Relaxed structures from a DFT study of these cases:
- bis(cyclopentadienyl)dimethylhafnium adsorbed on Cu2O(100) with 5.6 bridging OH per nm² (a model of copper's native oxide)
- the reaction O-H* + HfCp2Me2 → O-Hf(C5H5)2Me* + CH4 (HfCp2Me2 = bis(cyclopentadienyl)dimethylhafnium) on Cu2O(100) with 5.6 bridging OH per nm² (a model of copper's native oxide)
- the reaction HfCp2Me2 → Hf(C5H5)2Me* + Me* (with one of the surface's OH pulled off it and onto the Hf in the product's settled form, so that the unit has no bond to the surface; HfCp2Me2 = bis(cyclopentadienyl)dimethylhafnium) on Cu2O(100) with 5.6 bridging OH per nm² (a model of copper's native oxide)

They can include metastable forms and reference structures, such as a clean host or a free molecule. Learned potentials proposed many of the starting structures, and made any amorphous part.

A slab (Cu64H16O40), relaxed in r2SCAN+rVV10 with the first 56 atoms held:
120
Lattice="11.9648 0 0 0 11.9648 0 0 0 30" pbc="T T F"
H 2.984 0.804 6.008
H 8.967 0.816 6.012
H 5.975 3.802 6.002
H 11.955 3.81 6.005
H 2.991 6.791 6.003
H 8.97 6.787 6
H -0.001 9.783 6.015
H 5.982 9.79 6.003
O 5.976 2.989 6.521
O 11.957 2.994 6.521
O 2.989 5.976 6.522
O 8.971 5.975 6.521
O 5.98 8.975 6.521
O 11.962 8.967 6.53
O 2.984 11.954 6.526
O 8.966 11.963 6.525
Cu 1.565 0.014 7.71
Cu 4.402 0.014 7.711
Cu 7.549 0.019 7.712
Cu 10.384 0.017 7.71
Cu 1.411 3.013 7.706
Cu 4.558 3.011 7.706
Cu 7.394 3.013 7.707
Cu 10.54 3.014 7.707
Cu 1.57 6.001 7.706
Cu 4.406 5.999 7.708
Cu 7.552 5.999 7.706
Cu 10.388 6.001 7.708
Cu 1.416 8.988 7.714
Cu 4.563 8.997 7.706
Cu 7.397 8.995 7.708
Cu 10.542 8.988 7.713
O 5.975 0.001 8.656
O 2.984 2.988 8.651
O 8.967 2.99 8.653
O 5.98 5.982 8.652
O 11.962 5.983 8.652
O 2.992 8.972 8.655
O 8.968 8.971 8.656
O 11.957 11.963 8.655
Cu 2.983 1.487 9.714
Cu 5.978 1.505 9.71
Cu 8.969 1.488 9.714
Cu 11.958 1.503 9.708
Cu 2.985 4.491 9.708
Cu 5.98 4.481 9.716
Cu 8.97 4.493 9.71
Cu 11.96 4.482 9.714
Cu 2.989 7.469 9.715
Cu 5.978 7.486 9.708
Cu 8.969 7.469 9.718
Cu 11.961 7.485 9.71
Cu 2.986 10.476 9.71
Cu 5.977 10.464 9.718
Cu 8.969 10.476 9.71
Cu 11.958 10.46 9.715
O 0.002 2.99 10.787
O 5.983 2.991 10.792
O 2.978 5.977 10.791
O 8.963 5.978 10.793
O 0 8.97 10.791
O 5.984 8.97 10.791
O 2.981 11.962 10.789
O 8.968 11.962 10.791
Cu 1.492 2.987 11.866
Cu 4.494 2.986 11.868
Cu 7.479 2.984 11.861
Cu 10.478 2.987 11.864
Cu 1.487 5.977 11.869
Cu 4.468 5.975 11.868
Cu 7.471 5.976 11.867
Cu 10.457 5.976 11.864
Cu 1.492 8.966 11.867
Cu 4.495 8.968 11.868
Cu 7.479 8.969 11.861
Cu 10.476 8.968 11.868
Cu 1.497 11.958 11.871
Cu 4.473 11.959 11.86
Cu 7.478 11.96 11.866
Cu 10.463 11.959 11.862
O 2.994 2.982 12.928
O 8.979 2.981 12.925
O 5.97 5.975 12.934
O 11.952 5.977 12.93
O 2.995 8.968 12.928
O 8.977 8.971 12.929
O 5.973 11.959 12.921
O 11.961 11.96 12.929
Cu 3.005 1.41 13.875
Cu 8.985 1.408 13.873
Cu 0.001 1.565 13.879
Cu 5.992 1.57 13.863
Cu 6.021 4.404 13.884
Cu 11.952 4.405 13.877
Cu 2.989 4.556 13.872
Cu 8.978 4.552 13.875
Cu 2.988 7.395 13.872
Cu 8.978 7.398 13.876
Cu 6.021 7.547 13.883
Cu 11.949 7.549 13.878
Cu -0.001 10.391 13.878
Cu 5.995 10.382 13.863
Cu 3.003 10.54 13.876
Cu 8.983 10.545 13.874
O 5.998 2.98 15.063
O 11.904 2.983 15.056
O 2.949 5.975 15.053
O 9.046 5.975 15.051
O 6.001 8.972 15.062
O 11.898 8.971 15.055
O 2.977 11.957 15.061
O 8.94 11.959 15.063
H 6.823 2.945 15.564
H 0.723 2.995 15.618
H 3.75 5.976 15.593
H 8.277 5.975 15.632
H 0.715 8.959 15.62
H 6.826 9.005 15.562
H 3.787 11.957 15.586
H 9.745 11.959 15.597

A slab (Cu64H16O40), relaxed in r2SCAN+rVV10 with the first 56 atoms held:
120
Lattice="11.9648 0 0 0 11.9648 0 0 0 30" pbc="T T F"
H 2.984 0.804 6.008
H 8.967 0.816 6.012
H 5.975 3.802 6.002
H 11.955 3.81 6.005
H 2.991 6.791 6.003
H 8.97 6.787 6
H -0.001 9.783 6.015
H 5.982 9.79 6.003
O 5.976 2.989 6.521
O 11.957 2.994 6.521
O 2.989 5.976 6.522
O 8.971 5.975 6.521
O 5.98 8.975 6.521
O 11.962 8.967 6.53
O 2.984 11.954 6.526
O 8.966 11.963 6.525
Cu 1.565 0.014 7.71
Cu 4.402 0.014 7.711
Cu 7.549 0.019 7.712
Cu 10.384 0.017 7.71
Cu 1.411 3.013 7.706
Cu 4.558 3.011 7.706
Cu 7.394 3.013 7.707
Cu 10.54 3.014 7.707
Cu 1.57 6.001 7.706
Cu 4.406 5.999 7.708
Cu 7.552 5.999 7.706
Cu 10.388 6.001 7.708
Cu 1.416 8.988 7.714
Cu 4.563 8.997 7.706
Cu 7.397 8.995 7.708
Cu 10.542 8.988 7.713
O 5.975 0.001 8.656
O 2.984 2.988 8.651
O 8.967 2.99 8.653
O 5.98 5.982 8.652
O 11.962 5.983 8.652
O 2.992 8.972 8.655
O 8.968 8.971 8.656
O 11.957 11.963 8.655
Cu 2.983 1.487 9.714
Cu 5.978 1.505 9.71
Cu 8.969 1.488 9.714
Cu 11.958 1.503 9.708
Cu 2.985 4.491 9.708
Cu 5.98 4.481 9.716
Cu 8.97 4.493 9.71
Cu 11.96 4.482 9.714
Cu 2.989 7.469 9.715
Cu 5.978 7.486 9.708
Cu 8.969 7.469 9.718
Cu 11.961 7.485 9.71
Cu 2.986 10.476 9.71
Cu 5.977 10.464 9.718
Cu 8.969 10.476 9.71
Cu 11.958 10.46 9.715
O 5.986 2.99 10.791
O 11.962 2.99 10.789
O 2.979 5.977 10.79
O 8.96 5.978 10.794
O 0 8.97 10.793
O 5.985 8.971 10.789
O 2.986 11.962 10.791
O 8.966 11.962 10.789
Cu 1.492 2.98 11.859
Cu 4.494 2.982 11.864
Cu 7.475 2.989 11.869
Cu 10.476 2.987 11.868
Cu 1.488 5.977 11.866
Cu 4.471 5.975 11.861
Cu 7.467 5.977 11.869
Cu 10.449 5.979 11.873
Cu 1.494 8.97 11.864
Cu 4.495 8.971 11.864
Cu 7.474 8.965 11.868
Cu 10.476 8.966 11.869
Cu 1.495 11.958 11.865
Cu 4.481 11.963 11.862
Cu 7.481 11.959 11.87
Cu 10.458 11.959 11.861
O 2.992 2.973 12.922
O 8.978 2.985 12.931
O 5.966 5.976 12.927
O 11.953 5.977 12.935
O 2.995 8.974 12.926
O 8.976 8.967 12.93
O 5.981 11.961 12.928
O 11.958 11.957 12.922
Cu 2.996 1.403 13.874
Cu 8.983 1.412 13.877
Cu 0.01 1.57 13.862
Cu 5.976 1.564 13.879
Cu 0.031 4.406 13.883
Cu 5.955 4.404 13.874
Cu 3.007 4.545 13.869
Cu 8.962 4.557 13.875
Cu 3.008 7.4 13.87
Cu 8.955 7.394 13.875
Cu 0.037 7.549 13.883
Cu 5.956 7.549 13.872
Cu 0.009 10.381 13.863
Cu 5.966 10.392 13.878
Cu 3.001 10.544 13.877
Cu 8.988 10.539 13.877
O 3.084 5.972 15.037
O 0.007 2.981 15.061
O 5.902 2.984 15.055
O 8.91 5.976 15.058
O 0.011 8.972 15.064
O 5.895 8.971 15.051
O 2.951 11.957 15.068
O 8.959 11.958 15.06
H 0.829 2.95 15.567
H 6.684 3.001 15.62
H 2.323 5.972 15.628
H 9.707 5.978 15.602
H 0.835 9.006 15.567
H 6.675 8.958 15.619
H 3.755 11.959 15.603
H 9.768 11.96 15.587

A slab (C11Cu64H28HfO40), relaxed in r2SCAN+rVV10 with the first 56 atoms held:
144
Lattice="11.9648 0 0 0 11.9648 0 0 0 30" pbc="T T F"
H 2.984 0.804 6.008
H 8.967 0.816 6.012
H 5.975 3.802 6.002
H 11.955 3.81 6.005
H 2.991 6.791 6.003
H 8.97 6.787 6
H -0.001 9.783 6.015
H 5.982 9.79 6.003
O 5.976 2.989 6.521
O 11.957 2.994 6.521
O 2.989 5.976 6.522
O 8.971 5.975 6.521
O 5.98 8.975 6.521
O 11.962 8.967 6.53
O 2.984 11.954 6.526
O 8.966 11.963 6.525
Cu 1.565 0.014 7.71
Cu 4.402 0.014 7.711
Cu 7.549 0.019 7.712
Cu 10.384 0.017 7.71
Cu 1.411 3.013 7.706
Cu 4.558 3.011 7.706
Cu 7.394 3.013 7.707
Cu 10.54 3.014 7.707
Cu 1.57 6.001 7.706
Cu 4.406 5.999 7.708
Cu 7.552 5.999 7.706
Cu 10.388 6.001 7.708
Cu 1.416 8.988 7.714
Cu 4.563 8.997 7.706
Cu 7.397 8.995 7.708
Cu 10.542 8.988 7.713
O 5.975 0.001 8.656
O 2.984 2.988 8.651
O 8.967 2.99 8.653
O 5.98 5.982 8.652
O 11.962 5.983 8.652
O 2.992 8.972 8.655
O 8.968 8.971 8.656
O 11.957 11.963 8.655
Cu 2.983 1.487 9.714
Cu 5.978 1.505 9.71
Cu 8.969 1.488 9.714
Cu 11.958 1.503 9.708
Cu 2.985 4.491 9.708
Cu 5.98 4.481 9.716
Cu 8.97 4.493 9.71
Cu 11.96 4.482 9.714
Cu 2.989 7.469 9.715
Cu 5.978 7.486 9.708
Cu 8.969 7.469 9.718
Cu 11.961 7.485 9.71
Cu 2.986 10.476 9.71
Cu 5.977 10.464 9.718
Cu 8.969 10.476 9.71
Cu 11.958 10.46 9.715
O 0.008 2.989 10.787
O 5.963 2.99 10.793
O 2.985 5.978 10.79
O 9.005 5.976 10.797
O 0.004 8.969 10.796
O 5.949 8.971 10.786
O 2.975 11.962 10.784
O 8.972 11.963 10.789
Cu 7.46 8.964 11.829
Cu 10.456 8.961 11.841
Cu 4.464 0.011 11.856
Cu 7.474 0.02 11.854
Cu 1.494 3.009 11.868
Cu 4.477 3.01 11.879
Cu 7.462 2.99 11.86
Cu 10.48 2.983 11.857
Cu 1.525 6.001 11.912
Cu 4.484 5.969 11.861
Cu 7.498 5.96 11.855
Cu 10.497 5.981 11.884
Cu 1.481 8.948 11.89
Cu 4.47 8.959 11.877
Cu 1.498 11.923 11.868
Cu 10.469 11.939 11.857
O 5.966 0.043 12.907
O 2.979 3.04 12.947
O 8.976 2.978 12.909
O 5.994 5.947 12.914
O 8.953 8.97 12.898
O 0.003 11.889 12.926
O 0.024 6.009 12.976
O 2.978 8.934 12.952
Cu 2.992 1.431 13.837
Cu 11.931 1.519 13.829
Cu 8.938 7.382 13.835
Cu 6.077 7.536 13.838
Cu 6.084 10.429 13.831
Cu 3.017 10.535 13.847
Cu 8.937 10.557 13.838
Cu 8.96 1.412 13.865
Cu 5.975 1.592 13.888
Cu 0.012 4.41 13.882
Cu 5.981 4.389 13.891
Cu 8.959 4.545 13.864
Cu 3.082 4.635 13.875
Cu 3.161 7.334 13.854
Cu 11.738 7.553 13.937
Cu 11.738 10.348 13.895
O 2.926 0.003 15.007
O 11.906 2.942 15.005
O 8.887 5.969 15.034
O 6.187 8.993 14.985
O 5.953 2.982 15.104
O 3.191 5.992 15.104
O 11.421 8.968 15.089
O 8.89 11.961 15.051
H 7.051 8.988 15.417
H 3.684 0.01 15.604
H 0.733 2.87 15.552
H 6.784 2.983 15.597
H 9.678 5.984 15.586
H 9.695 11.949 15.585
H 1.946 8.562 15.706
H 0.065 9.014 15.836
H 3.059 3.162 15.958
H 4.482 9.011 16.369
H 6.006 5.256 16.512
H 6.043 7.009 16.687
C 2.368 8.403 16.69
C 2.929 3.626 16.928
H 0.803 4.349 16.926
C 3.71 8.644 17.032
Hf 3.382 6.112 17.059
C 5.631 6.09 17.116
C 1.756 4.251 17.428
H 4.959 3.425 17.783
C 1.716 7.82 17.805
C 3.943 3.767 17.892
H 0.681 7.51 17.854
H 6.06 5.977 18.119
C 3.891 8.239 18.378
C 2.048 4.737 18.723
C 2.662 7.755 18.862
H 4.818 8.283 18.929
C 3.402 4.461 19.002
H 1.355 5.254 19.368
H 3.938 4.741 19.896
H 2.479 7.373 19.854

A slab (C11Cu64H28HfO40), relaxed in r2SCAN+rVV10 with the first 56 atoms held:
144
Lattice="11.9648 0 0 0 11.9648 0 0 0 30" pbc="T T F"
H 2.984 0.804 6.008
H 8.967 0.816 6.012
H 5.975 3.802 6.002
H 11.955 3.81 6.005
H 2.991 6.791 6.003
H 8.97 6.787 6
H -0.001 9.783 6.015
H 5.982 9.79 6.003
O 5.976 2.989 6.521
O 11.957 2.994 6.521
O 2.989 5.976 6.522
O 8.971 5.975 6.521
O 5.98 8.975 6.521
O 11.962 8.967 6.53
O 2.984 11.954 6.526
O 8.966 11.963 6.525
Cu 1.565 0.014 7.71
Cu 4.402 0.014 7.711
Cu 7.549 0.019 7.712
Cu 10.384 0.017 7.71
Cu 1.411 3.013 7.706
Cu 4.558 3.011 7.706
Cu 7.394 3.013 7.707
Cu 10.54 3.014 7.707
Cu 1.57 6.001 7.706
Cu 4.406 5.999 7.708
Cu 7.552 5.999 7.706
Cu 10.388 6.001 7.708
Cu 1.416 8.988 7.714
Cu 4.563 8.997 7.706
Cu 7.397 8.995 7.708
Cu 10.542 8.988 7.713
O 5.975 0.001 8.656
O 2.984 2.988 8.651
O 8.967 2.99 8.653
O 5.98 5.982 8.652
O 11.962 5.983 8.652
O 2.992 8.972 8.655
O 8.968 8.971 8.656
O 11.957 11.963 8.655
Cu 2.983 1.487 9.714
Cu 5.978 1.505 9.71
Cu 8.969 1.488 9.714
Cu 11.958 1.503 9.708
Cu 2.985 4.491 9.708
Cu 5.98 4.481 9.716
Cu 8.97 4.493 9.71
Cu 11.96 4.482 9.714
Cu 2.989 7.469 9.715
Cu 5.978 7.486 9.708
Cu 8.969 7.469 9.718
Cu 11.961 7.485 9.71
Cu 2.986 10.476 9.71
Cu 5.977 10.464 9.718
Cu 8.969 10.476 9.71
Cu 11.958 10.46 9.715
O 0.007 2.99 10.788
O 5.956 2.99 10.79
O 3.004 5.975 10.788
O 8.975 5.978 10.796
O 0.013 8.971 10.796
O 5.947 8.971 10.79
O 2.971 11.962 10.783
O 8.979 11.962 10.79
Cu 7.46 2.993 11.846
Cu 10.461 2.993 11.837
Cu 7.476 11.952 11.846
Cu 1.483 3.004 11.884
Cu 4.476 2.997 11.881
Cu 1.53 5.982 11.887
Cu 4.483 5.971 11.886
Cu 7.479 5.988 11.869
Cu 10.482 6.002 11.856
Cu 1.494 8.934 11.888
Cu 4.47 8.935 11.888
Cu 7.448 8.97 11.85
Cu 10.473 8.974 11.854
Cu 1.493 11.959 11.866
Cu 4.458 11.956 11.855
Cu 10.476 11.958 11.856
O 0.006 0.004 12.932
O 2.98 3.009 12.948
O 8.963 2.988 12.906
O 0.018 6.017 12.93
O 5.987 5.991 12.944
O 8.959 8.983 12.897
O 5.967 11.952 12.894
O 2.983 8.88 12.967
Cu 6.088 1.544 13.847
Cu 8.978 4.574 13.845
Cu 8.965 7.412 13.848
Cu 2.968 10.499 13.838
Cu 2.944 1.422 13.863
Cu 8.982 1.407 13.851
Cu 11.846 1.586 13.853
Cu 6.084 4.409 13.87
Cu 11.832 4.44 13.855
Cu 3.047 4.568 13.917
Cu 3.051 7.279 13.896
Cu 5.997 7.571 13.885
Cu 11.925 7.574 13.902
Cu 5.994 10.402 13.869
Cu 11.9 10.395 13.872
Cu 8.965 10.553 13.85
O 6.172 2.96 15.024
O 11.711 3.013 15.029
O 8.965 5.993 15.035
O 2.843 11.935 14.993
O 3.08 5.924 15.135
O 5.996 9.004 15.069
O 11.774 8.996 15.072
O 8.954 11.961 15.054
H 10.826 3.003 15.417
H 7.023 2.959 15.481
H 9.791 6.019 15.535
H 6.83 9.001 15.556
H 3.562 11.942 15.636
H 9.778 11.93 15.556
H 0.544 9.051 15.695
H 2.695 8.751 15.858
H 4.276 2.992 16.245
H 1.602 3.41 16.174
H 5.912 6.87 16.39
H 6.031 5.12 16.579
C 2.71 8.345 16.862
C 3.659 3.386 17.041
C 2.27 3.622 16.997
C 5.608 6.028 17.022
Hf 3.362 5.9 17.09
H 0.656 7.487 17.14
C 1.65 7.673 17.526
H 4.802 8.741 17.456
C 3.833 8.341 17.707
H 6.089 6.169 17.997
C 1.888 4.219 18.22
C 4.136 3.815 18.305
H 0.886 4.516 18.492
H 5.161 3.776 18.638
C 2.119 7.302 18.808
C 3.47 7.689 18.912
C 3.044 4.319 19.038
H 1.548 6.782 19.56
H 4.12 7.51 19.755
H 3.086 4.732 20.035

A slab (C12Cu64H32HfO40), relaxed in r2SCAN+rVV10 with the first 56 atoms held:
149
Lattice="11.9648 0 0 0 11.9648 0 0 0 30" pbc="T T F"
H 2.984 0.804 6.008
H 8.967 0.816 6.012
H 5.975 3.802 6.002
H 11.955 3.81 6.005
H 2.991 6.791 6.003
H 8.97 6.787 6
H -0.001 9.783 6.015
H 5.982 9.79 6.003
O 5.976 2.989 6.521
O 11.957 2.994 6.521
O 2.989 5.976 6.522
O 8.971 5.975 6.521
O 5.98 8.975 6.521
O 11.962 8.967 6.53
O 2.984 11.954 6.526
O 8.966 11.963 6.525
Cu 1.565 0.014 7.71
Cu 4.402 0.014 7.711
Cu 7.549 0.019 7.712
Cu 10.384 0.017 7.71
Cu 1.411 3.013 7.706
Cu 4.558 3.011 7.706
Cu 7.394 3.013 7.707
Cu 10.54 3.014 7.707
Cu 1.57 6.001 7.706
Cu 4.406 5.999 7.708
Cu 7.552 5.999 7.706
Cu 10.388 6.001 7.708
Cu 1.416 8.988 7.714
Cu 4.563 8.997 7.706
Cu 7.397 8.995 7.708
Cu 10.542 8.988 7.713
O 5.975 0.001 8.656
O 2.984 2.988 8.651
O 8.967 2.99 8.653
O 5.98 5.982 8.652
O 11.962 5.983 8.652
O 2.992 8.972 8.655
O 8.968 8.971 8.656
O 11.957 11.963 8.655
Cu 2.983 1.487 9.714
Cu 5.978 1.505 9.71
Cu 8.969 1.488 9.714
Cu 11.958 1.503 9.708
Cu 2.985 4.491 9.708
Cu 5.98 4.481 9.716
Cu 8.97 4.493 9.71
Cu 11.96 4.482 9.714
Cu 2.989 7.469 9.715
Cu 5.978 7.486 9.708
Cu 8.969 7.469 9.718
Cu 11.961 7.485 9.71
Cu 2.986 10.476 9.71
Cu 5.977 10.464 9.718
Cu 8.969 10.476 9.71
Cu 11.958 10.46 9.715
O 9.001 0 10.792
O 0.036 2.988 10.794
O 5.948 2.989 10.799
O 2.973 5.977 10.778
O 9.024 5.976 10.782
O 0.032 8.971 10.798
O 5.872 8.971 10.784
O 2.985 11.962 10.79
Cu 4.486 0.017 11.85
Cu 7.468 2.986 11.839
Cu 7.525 5.95 11.84
Cu 4.48 5.952 11.835
Cu 7.409 8.975 11.787
Cu 10.459 8.982 11.81
Cu 7.497 0.016 11.854
Cu 1.517 3.024 11.894
Cu 4.467 3.031 11.9
Cu 10.499 2.989 11.857
Cu 1.505 6.011 11.886
Cu 10.512 5.99 11.864
Cu 1.483 8.943 11.932
Cu 4.404 8.929 11.903
Cu 1.52 11.923 11.895
Cu 10.5 11.944 11.868
O 8.921 8.972 12.822
O 5.988 0.038 12.909
O 8.978 3.007 12.893
O 6.004 5.903 12.863
O 2.987 3.108 13
O 0.02 6.03 12.971
O 2.949 8.878 13.036
O 0.028 11.897 12.959
Cu 9.015 7.347 13.707
Cu 8.991 1.432 13.837
Cu 9.005 4.58 13.846
Cu 3.024 4.799 13.829
Cu 3.075 7.162 13.799
Cu 6.036 7.499 13.762
Cu 6.035 10.399 13.804
Cu 8.955 10.541 13.796
Cu 0.023 1.535 13.853
Cu 3.099 1.487 13.858
Cu 6.065 1.585 13.894
Cu 0.017 4.424 13.862
Cu 6.101 4.38 13.875
Cu 11.742 7.588 13.921
Cu 11.742 10.354 13.931
Cu 3.102 10.509 13.865
O 6.083 8.931 14.911
O 3.157 0.02 14.981
O 0.002 2.978 15.013
O 9.113 6.01 15.039
O 8.96 11.958 14.997
O 6.255 2.991 15.077
O 11.562 8.965 15.139
C 3.039 5.99 15.434
H 10.022 5.988 15.373
H 6.942 8.887 15.385
H 3.99 0.012 15.47
H 0.81 2.965 15.54
H 10.677 8.962 15.537
H 9.772 11.946 15.519
H 5.559 3.01 15.744
H 3.541 6.912 15.784
H 3.654 5.197 15.888
H 2.045 5.967 15.89
H 8.568 7.577 16.067
H 6.222 6.335 16.243
O 8.397 8.465 16.426
H 7.277 11.063 16.413
H 4.948 9.953 17.187
C 6.376 6.385 17.314
C 6.99 10.81 17.423
H 8.381 5.463 17.551
C 5.77 10.22 17.836
C 7.521 5.932 18.006
H 4.536 7.409 18.034
Hf 7.492 8.461 18.22
C 5.496 6.967 18.253
C 7.809 10.955 18.558
H 8.815 11.346 18.567
H 9.945 7.481 19.217
C 5.828 10.044 19.243
H 9.993 9.245 19.261
C 7.344 6.218 19.378
C 6.097 6.861 19.534
C 9.362 8.375 19.465
C 7.092 10.482 19.686
H 5.046 9.627 19.859
H 8.047 6.001 20.166
H 5.673 7.205 20.466
H 9.189 8.352 20.546
H 7.457 10.453 20.701
